Relaxed surfaces of Y2AgZn16 (R3m)

Miller indices refer to the conventional cell with roughly a = 9.0 Å, c = 13.2 Å. A slab's termination, or an adsorbate's site, needn't be the most stable one. Unless it was free, the lattice is the bulk crystal's, which may come from another functional.

A (0001) slab (2 Ag, 4 Y and 32 Zn atoms), relaxed in RPBE with the first 18 atoms held:
38
Lattice="9.1123 0 0 -4.5561 7.8915 0 0 0 22.9611" pbc="T T F"
Zn 0 2.704 9.749
Zn -2.215 6.54 9.749
Zn 2.215 6.54 9.749
Zn 2.29 1.322 9.94
Zn 6.822 1.322 9.94
Zn 4.556 5.247 9.94
Zn -2.205 3.988 10.133
Zn 2.205 3.988 10.133
Zn 0 7.807 10.133
Ag 0 0 10.85
Y 0 5.261 12.111
Zn -1.353 2.347 12.169
Zn 1.353 2.347 12.169
Y 4.556 2.63 12.226
Zn -3.2 5.546 12.169
Zn 3.2 5.546 12.169
Zn -1.847 7.89 12.169
Zn 1.847 7.89 12.169
Zn 3.211 0.269 7.55
Zn 5.902 0.269 7.55
Zn 1.838 2.646 7.55
Zn 7.274 2.646 7.55
Zn 3.183 4.977 7.55
Zn 5.929 4.977 7.55
Y 0 0 7.844
Y 0 5.261 7.998
Zn 4.556 2.63 8.881
Zn 4.556 0.02 14.276
Zn 2.295 3.936 14.276
Zn 6.817 3.936 14.276
Zn 2.339 1.35 14.503
Zn 6.773 1.35 14.503
Zn 4.556 5.191 14.503
Zn 0 2.619 14.604
Zn -2.288 6.582 14.604
Zn 2.288 6.582 14.604
Zn 0 0 14.752
Ag 0 5.261 15.175

A (0001) slab (2 Ag, 4 Y and 32 Zn atoms), relaxed in RPBE with the first 19 atoms held:
38
Lattice="9.1123 0 0 -4.5561 7.8915 0 0 0 22.9611" pbc="T T F"
Zn 3.211 0.269 6.3
Zn 5.902 0.269 6.3
Zn 1.838 2.646 6.3
Zn 7.274 2.646 6.3
Zn 3.183 4.977 6.3
Zn 5.929 4.977 6.3
Y 0 0 6.594
Y 0 5.261 6.748
Zn 4.556 2.63 7.631
Zn 0 2.704 8.499
Zn -2.215 6.54 8.499
Zn 2.215 6.54 8.499
Zn 2.29 1.322 8.69
Zn 6.822 1.322 8.69
Zn 4.556 5.247 8.69
Zn -2.205 3.988 8.883
Zn 2.205 3.988 8.883
Zn 0 7.807 8.883
Ag 0 0 9.6
Y 0 5.261 10.823
Zn -1.348 2.373 10.941
Zn 1.348 2.373 10.941
Zn -3.175 5.537 10.941
Zn 3.175 5.537 10.941
Zn -1.827 7.872 10.941
Zn 1.827 7.872 10.941
Y 4.556 2.63 11.104
Zn 4.556 0.015 13.071
Zn 2.291 3.938 13.071
Zn 6.821 3.938 13.071
Zn 2.337 1.349 13.265
Zn 6.775 1.349 13.265
Zn 4.556 5.193 13.265
Zn 0 2.616 13.393
Zn -2.291 6.584 13.393
Zn 2.291 6.584 13.393
Zn 0 0 13.52
Ag 0 5.261 13.924

A (0001) slab (2 Ag, 4 Y and 32 Zn atoms), relaxed in RPBE with the first 19 atoms held:
38
Lattice="9.1123 0 0 -4.5561 7.8915 0 0 0 22.9611" pbc="T T F"
Ag 0 5.261 6.536
Zn 0 0 6.959
Zn 0 2.619 7.108
Zn -2.288 6.582 7.108
Zn 2.288 6.582 7.108
Zn 2.339 1.35 7.208
Zn 6.773 1.35 7.208
Zn 4.556 5.191 7.208
Zn 4.556 0.02 7.435
Zn 2.295 3.936 7.435
Zn 6.817 3.936 7.435
Zn -1.353 2.347 9.542
Zn 1.353 2.347 9.542
Y 4.556 2.63 9.485
Zn -3.2 5.546 9.542
Zn 3.2 5.546 9.542
Zn -1.847 7.89 9.542
Zn 1.847 7.89 9.542
Y 0 5.261 9.6
Ag 0 0 10.608
Zn -2.211 3.984 11.551
Zn 2.211 3.984 11.551
Zn 0 7.814 11.551
Zn 2.327 1.344 11.822
Zn 6.785 1.344 11.822
Zn 4.556 5.204 11.822
Zn 0 2.668 12.013
Zn -2.245 6.557 12.013
Zn 2.245 6.557 12.013
Zn 4.556 2.63 12.879
Y 0 5.261 13.717
Y 0 0 13.776
Zn 3.216 0.261 14.184
Zn 5.896 0.261 14.184
Zn 1.834 2.655 14.184
Zn 7.278 2.655 14.184
Zn 3.174 4.976 14.184
Zn 5.938 4.976 14.184

A (0001) slab with C added as an adsorbate (2 Ag, 1 C, 4 Y and 32 Zn atoms), relaxed in RPBE with the first 19 atoms held:
39
Lattice="9.1123 0 0 -4.5561 7.8915 0 0 0 22.9611" pbc="T T F"
Ag 0 5.261 6.536
Zn 0 0 6.959
Zn 0 2.619 7.108
Zn -2.288 6.582 7.108
Zn 2.288 6.582 7.108
Zn 2.339 1.35 7.208
Zn 6.773 1.35 7.208
Zn 4.556 5.191 7.208
Zn 4.556 0.02 7.435
Zn 2.295 3.936 7.435
Zn 6.817 3.936 7.435
Zn -1.353 2.347 9.542
Zn 1.353 2.347 9.542
Y 4.556 2.63 9.485
Zn -3.2 5.546 9.542
Zn 3.2 5.546 9.542
Zn -1.847 7.89 9.542
Zn 1.847 7.89 9.542
Y 0 5.261 9.6
Ag 4.535 7.88 10.592
Zn 2.221 3.935 11.54
Zn -2.186 3.999 11.491
Zn -0.038 7.847 11.541
Zn 2.265 1.308 11.816
Zn 6.739 1.416 11.821
Zn 4.596 5.128 11.819
Zn 2.216 6.541 11.888
Zn -0.011 2.689 12.035
Zn -2.235 6.537 12.036
Zn 4.503 2.601 13.053
Y 0.191 5.373 13.818
Y 4.362 7.781 13.809
C 2.29 6.585 14.035
Zn 3.103 0.228 14.179
Zn 5.782 0.432 14.205
Zn 1.75 2.575 14.18
Zn 7.354 2.742 14.17
Zn 3.262 4.793 14.2
Zn 6.049 4.999 14.172

A (0001) slab (3 Ag, 6 Y and 48 Zn atoms), relaxed in r2SCAN with the first 19 atoms held:
57
Lattice="8.8867 0 0 -4.4434 7.6961 0 0 0 27.1059" pbc="T T F"
Y 0 5.131 11.989
Zn -1.313 2.278 12.053
Zn 1.313 2.278 12.053
Y 4.443 2.565 12.117
Zn -3.127 5.42 12.053
Zn 3.127 5.42 12.053
Zn -1.814 7.695 12.053
Zn 1.814 7.695 12.053
Zn 0 0 13.435
Zn 4.443 0.065 14.051
Zn 2.278 3.816 14.051
Zn 6.609 3.816 14.051
Zn 0 2.549 14.224
Zn -2.236 6.422 14.224
Zn 2.236 6.422 14.224
Zn 2.281 1.317 14.398
Zn 6.606 1.317 14.398
Zn 4.443 5.062 14.398
Ag 0 5.131 15.117
Zn 3.158 0.292 7.621
Zn 5.729 0.292 7.621
Zn 1.832 2.589 7.621
Zn 7.055 2.589 7.621
Zn 3.117 4.816 7.621
Zn 5.769 4.816 7.621
Y 0 0 7.747
Y 0 5.131 7.899
Zn 4.443 2.565 8.894
Zn 0 2.616 9.691
Zn -2.178 6.388 9.691
Zn 2.178 6.388 9.691
Zn 2.26 1.305 9.868
Zn 6.627 1.305 9.868
Zn 4.443 5.086 9.868
Zn -2.17 3.878 10.083
Zn 2.17 3.878 10.083
Zn 0 7.636 10.083
Ag 0 0 10.786
Y 4.443 2.565 16.298
Zn -1.347 2.851 16.379
Zn 1.347 2.851 16.379
Zn -2.648 5.104 16.379
Zn 2.648 5.104 16.379
Zn -1.3 7.437 16.379
Zn 1.3 7.437 16.379
Y 0 0 16.519
Zn 2.214 1.278 18.445
Zn 6.673 1.278 18.445
Zn 4.443 5.14 18.445
Zn 0 2.531 18.606
Zn -2.251 6.431 18.606
Zn 2.251 6.431 18.606
Zn -2.209 3.855 18.69
Zn 2.209 3.855 18.69
Zn 0 7.682 18.69
Zn 0 5.131 18.948
Ag 4.443 2.565 19.299

A (0001) slab (3 Ag, 6 Y and 48 Zn atoms), relaxed in r2SCAN with the first 19 atoms held:
57
Lattice="8.8867 0 0 -4.4434 7.6961 0 0 0 26.9985" pbc="T T F"
Zn 0 5.131 11.989
Zn 2.165 1.25 12.605
Zn 6.721 1.25 12.605
Zn 4.443 5.196 12.605
Zn -2.207 3.856 12.778
Zn 2.207 3.856 12.778
Zn 0 7.68 12.778
Zn 0 2.497 12.952
Zn -2.281 6.448 12.952
Zn 2.281 6.448 12.952
Ag 4.443 2.565 13.671
Y 0 0 14.882
Zn 3.127 0.289 14.946
Zn 5.759 0.289 14.946
Zn 1.814 2.564 14.946
Zn 7.073 2.564 14.946
Zn 3.13 4.843 14.946
Zn 5.757 4.843 14.946
Y 0 5.131 15.01
Zn 0 0 7.843
Zn 0 2.521 8.272
Zn -2.26 6.436 8.272
Zn 2.26 6.436 8.272
Zn 4.443 0.099 8.363
Zn 2.307 3.799 8.363
Zn 6.579 3.799 8.363
Zn 2.19 1.264 8.577
Zn 6.697 1.264 8.577
Zn 4.443 5.168 8.577
Ag 0 5.131 9.109
Y 4.443 2.565 10.487
Zn -1.29 2.843 10.595
Zn 1.29 2.843 10.595
Zn -2.626 5.158 10.595
Zn 2.626 5.158 10.595
Zn -1.337 7.391 10.595
Zn 1.337 7.391 10.595
Y 0 0 10.872
Zn 4.443 2.565 16.302
Zn 0 2.625 16.937
Zn -2.17 6.384 16.937
Zn 2.17 6.384 16.937
Zn 2.216 1.279 17.137
Zn 6.671 1.279 17.137
Zn 4.443 5.138 17.137
Zn -2.174 3.876 17.286
Zn 2.174 3.876 17.286
Zn 0 7.641 17.286
Ag 0 0 18.106
Y 0 5.131 19.12
Y 4.443 2.565 19.245
Zn -1.293 2.293 19.377
Zn 1.293 2.293 19.377
Zn -3.104 5.43 19.377
Zn 3.104 5.43 19.377
Zn -1.812 7.67 19.377
Zn 1.812 7.67 19.377

A (10-11) slab (2 Ag, 4 Y and 32 Zn atoms), relaxed in r2SCAN with the first 13 atoms held:
38
Lattice="6.7194 0 0 -0.8428 6.6663 0 0 0 27.5473" pbc="T T F"
Zn 1.153 3.157 11.934
Zn 2.89 5.127 11.934
Y 5.871 0.748 12.214
Zn 2.491 0.845 12.301
Zn 5.351 4.089 12.301
Zn 0.723 5.286 13.272
Zn -0.188 3.053 14.275
Zn 2.824 6.47 14.275
Y 3.152 3.145 14.357
Zn 1.153 0.738 14.639
Zn 5.289 5.43 14.639
Zn 5.351 1.206 15.525
Ag 1.132 4.926 15.95
Zn 0.621 2.41 7.679
Zn 3.564 5.748 7.679
Y 4.026 2.374 7.916
Zn -0.582 4.667 7.922
Zn 1.174 6.659 7.922
Zn 6.251 0.413 8.819
Ag 1.945 4.209 9.177
Zn 3.734 0.222 10.015
Zn 1.566 1.565 9.982
Zn 6.125 2.934 10.015
Zn 4.52 4.916 9.982
Zn 0.273 5.683 10.616
Zn 3.649 2.706 11.048
Zn 2.891 0.932 16.618
Zn 0.756 2.333 16.63
Zn 5.314 3.681 16.618
Zn 3.657 5.624 16.63
Zn -0.612 6.463 17.089
Zn 2.872 3.391 17.755
Y 5.086 1.439 18.704
Zn 0.362 3.853 18.711
Zn 2.1 5.824 18.711
Zn 1.692 1.521 18.979
Zn 4.58 4.797 18.979
Zn -0.222 6.119 19.661

A (11-20) slab (3 Ag, 6 Y and 48 Zn atoms), relaxed in r2SCAN with the first 19 atoms held:
57
Lattice="6.7194 0 0 1.6856 9.9391 0 0 0 27.3167" pbc="T T F"
Zn 6.464 0.144 12.093
Zn 2.987 3.085 12.096
Zn 5.567 6.585 12.594
Zn 3.052 5.646 12.946
Zn 1.368 7.525 12.943
Zn 5.154 4.095 12.987
Zn 5.997 9.065 13.016
Zn 2.209 0.676 13.058
Zn 0.526 2.555 13.061
Zn 4.724 1.616 13.409
Zn 7.307 5.113 13.91
Zn 3.83 8.054 13.907
Y 0.006 0.007 15.223
Zn 3.386 0.137 15.223
Zn 6.065 3.098 15.223
Y 2.725 3.222 15.223
Ag 4.745 5.611 15.223
Zn 2.197 6.596 15.223
Zn 6.46 7.64 15.223
Zn 7.526 4.981 7.948
Zn 3.623 8.207 7.95
Zn 4.734 1.634 8.363
Zn 2.316 0.754 8.471
Zn 7.131 2.501 8.456
Zn 5.21 4.107 8.513
Zn 5.946 9.078 8.482
Zn 3.154 5.776 8.582
Zn 1.272 7.415 8.563
Zn 5.575 6.596 8.864
Zn 2.826 3.25 9.019
Zn 6.615 -0.001 9.064
Zn 1.347 1.643 10.719
Zn 6.894 8.085 10.748
Ag 3.91 0.644 10.845
Zn 5.616 2.693 10.838
Zn 4.254 5.087 10.751
Y 0.87 4.985 10.885
Y 3.545 8.189 10.874
Zn 7.302 5.128 16.506
Zn 3.83 8.052 16.52
Zn 4.736 1.622 17.039
Zn 2.159 0.651 17.427
Zn 0.563 2.583 17.378
Zn 5.121 4.091 17.401
Zn 6.035 9.069 17.39
Zn 1.368 7.542 17.55
Zn 3.044 5.623 17.56
Zn 5.564 6.587 17.83
Zn 6.41 0.18 18.591
Zn 3.036 3.064 18.566
Y 7.546 5.02 19.531
Y 3.568 8.127 19.537
Ag 3.848 0.623 19.628
Zn 5.619 2.714 19.612
Zn 4.353 5.068 19.75
Zn 1.303 1.701 19.79
Zn 6.797 8.083 19.752

A (01-12) slab (3 Ag, 6 Y and 48 Zn atoms), relaxed in r2SCAN with the first 22 atoms held:
57
Lattice="6.7194 0 0 0 8.8867 0 0 0 30.1977" pbc="T T F"
Zn 4.523 0 12.62
Zn 1.153 2.629 12.609
Zn 1.153 6.257 12.609
Zn 5.351 2.281 13.548
Zn 5.351 6.606 13.548
Zn 0.259 0 13.663
Zn 2.89 1.316 14.078
Zn 6.531 4.443 14.091
Zn 2.89 7.571 14.078
Y 3.152 4.443 14.215
Zn 0.723 2.207 15.088
Zn 0.723 6.679 15.088
Y 5.028 0 15.97
Zn 1.648 0 16.099
Zn 5.289 3.13 16.106
Zn 5.289 5.757 16.106
Zn 2.824 2.165 16.639
Ag 1.132 4.443 16.604
Zn 2.824 6.721 16.639
Zn 0.31 1.814 17.578
Zn 3.68 4.443 17.589
Zn 0.31 7.073 17.578
Zn 5.565 4.443 8.052
Zn 6.039 2.147 8.685
Zn 6.039 6.74 8.685
Zn 1.286 4.443 8.769
Zn 0.464 0 9.104
Zn 3.69 3.134 9.059
Zn 3.69 5.753 9.059
Y 3.97 0 9.351
Zn 1.592 2.139 9.92
Zn 1.592 6.748 9.92
Y 5.876 4.443 11.134
Zn 6.159 1.323 11.196
Zn 2.455 4.443 11.16
Zn 6.159 7.564 11.196
Ag 1.96 0 11.638
Zn 3.656 2.267 11.633
Zn 3.656 6.62 11.633
Zn 4.478 2.172 18.558
Zn 4.478 6.715 18.558
Zn 6.15 4.443 18.67
Zn 2.033 3.136 19.046
Zn 2.033 5.75 19.046
Zn 5.569 0 19.135
Y 2.278 0 19.221
Zn 6.602 2.207 20.006
Zn 6.602 6.679 20.006
Y 4.129 4.443 20.907
Zn 0.967 4.443 21.233
Zn 4.348 1.299 21.29
Zn 4.348 7.588 21.29
Ag 0.145 0 21.642
Zn 2.004 2.101 21.595
Zn 2.004 6.786 21.595
Zn 6.212 2.683 22.413
Zn 6.212 6.204 22.413

A (01-11) slab (5 Ag, 10 Y and 80 Zn atoms), relaxed in r2SCAN with the first 26 atoms held:
95
Lattice="8.8867 0 0 -4.4434 15.1215 0 0 0 26.2081" pbc="T T F"
Zn 0 8.612 11.518
Zn 4.443 9.175 11.775
Zn 0 4.242 11.933
Zn 0 14.447 12.067
Ag 4.443 15.101 12.374
Zn -1.316 6.264 12.774
Zn 1.316 6.264 12.774
Zn 2.629 1.076 13.024
Zn 6.257 1.076 13.024
Y 4.443 6.062 12.99
Zn -2.207 8.643 13.016
Zn 2.207 8.643 13.016
Zn -2.165 13.513 12.963
Zn 2.165 13.513 12.963
Zn 2.281 3.765 13.082
Zn 6.606 3.765 13.082
Y 0 11.213 13.055
Zn -3.13 11.011 13.27
Zn 3.13 11.011 13.27
Zn 0 2.266 13.726
Zn 4.443 2.829 13.983
Zn 4.443 13.018 14.142
Zn 0 8.101 14.275
Ag 4.443 8.755 14.582
Zn -3.127 15.039 14.982
Zn 3.127 15.039 14.982
Zn 4.443 12.016 7.861
Ag 0 12.661 8.074
Zn 3.068 3.795 8.428
Zn 5.819 3.795 8.428
Zn 2.179 6.179 8.476
Zn 6.708 6.179 8.476
Zn -2.267 11.087 8.502
Zn 2.267 11.087 8.502
Zn -2.489 13.743 8.512
Zn 2.489 13.743 8.512
Zn 2.303 1.411 8.642
Zn 6.584 1.411 8.642
Y 0 3.57 8.685
Zn -1.341 8.584 8.824
Zn 1.341 8.584 8.824
Y 4.443 8.807 8.753
Zn 0 0.358 9.124
Zn 0 15.043 9.146
Zn 4.443 5.665 9.663
Zn 0 10.55 9.762
Ag 0 6.377 10.043
Zn -1.334 12.574 10.636
Zn 1.334 12.574 10.636
Zn -2.222 14.986 10.741
Zn 2.222 14.986 10.741
Zn 2.266 4.774 10.773
Zn 6.621 4.774 10.773
Zn 2.668 7.391 10.784
Zn 6.219 7.391 10.784
Y 4.443 12.461 10.831
Y 4.443 2.464 10.902
Zn -2.298 10.145 10.885
Zn 2.298 10.145 10.885
Zn 1.302 2.216 11.069
Zn 7.584 2.216 11.069
Y 0 14.793 15.096
Y 0 4.829 15.192
Zn 2.139 7.142 15.191
Zn 6.747 7.142 15.191
Zn 2.13 2.322 15.291
Zn 6.756 2.322 15.291
Zn -1.792 9.88 15.263
Zn 1.792 9.88 15.263
Zn -2.16 12.502 15.29
Zn 2.16 12.502 15.29
Zn 3.12 4.711 15.394
Zn 5.767 4.711 15.394
Zn 4.443 10.984 16.028
Zn 4.443 6.73 16.319
Zn 0 11.574 16.393
Ag 4.443 2.394 16.819
Zn 0 1.914 16.97
Zn 3.1 8.702 17.232
Zn 5.787 8.702 17.232
Y 0 8.488 17.314
Zn 2.166 0.753 17.396
Zn 6.721 0.753 17.396
Y 4.443 13.645 17.351
Zn 1.996 3.622 17.533
Zn 6.891 3.622 17.533
Zn 2.209 6.216 17.611
Zn 6.678 6.216 17.611
Zn -2.325 11.073 17.574
Zn 2.325 11.073 17.574
Zn -1.424 13.378 17.694
Zn 1.424 13.378 17.694
Zn 4.443 4.744 17.931
Zn 4.443 0.224 18.179
Zn 0 5.287 18.154
